Relaxed structures: bilayer Mn2NiSe4

The layers stand free in vacuum.

One layer alone (Mn2NiSe4), relaxed in r2SCAN+rVV10:
7
Lattice="3.704 0.003 0 -1.856 3.207 0 0 0 34.56" pbc="T T F"
Se 0.059 2.175 18.628
Mn 0.062 0.036 19.907
Se 1.912 1.106 21.617
Ni 0.061 0.035 22.936
Se 0.058 2.174 24.252
Mn 0.059 0.034 25.963
Se 1.91 1.105 27.243
